Relaxed structures: ZnTe/ZnS0.5625Te0.4375 on InP(001)

Each layer is strained to the substrate's lattice, and an alloy is one quasirandom cell.

A superlattice of the two layers (S15Te33Zn48), relaxed in r2SCAN:
96
Lattice="8.3226 0 0 0 8.3226 0 0 0 35.1686" pbc="T T T"
Zn 8.321 0.025 0.62
Zn 4.169 0.171 0.707
Zn 0.031 4.153 0.674
Zn 4.129 4.005 0.788
Te 2.063 0.03 2.258
Te 6.268 0.024 2.259
Te 2.053 4.14 2.338
Te 6.269 4.134 2.282
Zn 6.253 6.242 3.825
Zn 2.104 6.27 3.847
Zn 2.052 2.059 3.904
Zn 6.28 2.072 3.882
Te 4.174 2.065 5.442
Te 0.012 6.248 5.426
Te 4.184 6.238 5.432
Te 0.002 2.073 5.499
Zn 0.025 4.184 7.038
Zn 4.19 4.151 7.024
Zn 0.022 8.297 7.047
Zn 4.189 8.308 7.031
Te 2.11 4.153 8.619
Te 6.265 4.154 8.623
Te 2.108 8.306 8.623
Te 6.262 8.307 8.623
Zn 2.11 2.068 10.208
Zn 6.271 2.064 10.207
Zn 2.11 6.226 10.212
Zn 6.271 6.233 10.209
Te 0.023 2.067 11.797
Te 4.19 2.066 11.796
Te 0.022 6.236 11.797
Te 4.19 6.239 11.791
Zn 4.189 4.159 13.365
Zn 8.304 4.152 13.378
Zn 0.027 8.312 13.395
Zn 4.178 8.308 13.391
Te 2.09 4.165 14.916
Te 6.238 4.164 14.985
Te 2.102 8.313 14.988
Te 6.255 8.316 14.98
Zn 2.098 2.118 16.519
Zn 2.087 6.199 16.547
Zn 6.219 2.073 16.566
Zn 6.238 6.248 16.586
Te 0.015 2.118 18.084
Te 0.017 6.209 18.14
Te 4.135 2.105 18.151
Te 4.14 6.207 18.16
Zn 0.142 0.033 19.62
Zn 3.974 8.319 19.686
Zn 8.3 4.13 19.761
Zn 4.154 4.152 19.807
S 2.031 0.027 21.011
Te 6.25 0.02 21.035
S 2.038 4.134 20.986
S 6.259 4.137 21.064
Zn 1.938 6.22 22.169
Zn 2.047 2.105 22.271
Zn 6.387 6.095 22.387
Zn 6.248 2.219 22.456
S 0.07 2.109 23.59
S 4.058 2.111 23.584
S 0.08 6.216 23.616
Te 4.079 6.223 23.665
Zn 0.14 0.025 24.824
Zn 0.151 4.141 24.845
Zn 3.963 0.202 24.972
Zn 3.952 3.969 25.012
S 2.006 0.064 26.3
Te 6.267 0.077 26.288
S 1.999 4.103 26.304
Te 6.268 4.106 26.305
Zn 2.049 6.223 27.468
Zn 1.921 2.109 27.637
Zn 6.222 6.263 27.757
Zn 6.441 2.083 27.951
S 0.108 2.123 29.191
Te 4.089 2.109 29.173
Te 0.068 6.236 29.181
Te 4.055 6.224 29.186
Zn 0.191 0.19 30.531
Zn 0.039 4.015 30.645
Zn 3.938 0.021 30.706
Zn 4.117 4.149 30.807
Te 6.284 0.046 31.926
S 6.297 4.106 31.931
S 2.002 0.058 32.031
S 2.014 4.115 31.998
Zn 6.429 6.081 33.22
Zn 1.898 6.224 33.163
Zn 2.051 2.112 33.31
Zn 6.259 2.225 33.372
S 4.137 2.123 34.546
Te 4.144 6.215 34.533
S 0.016 2.121 34.584
S 0.017 6.211 34.581
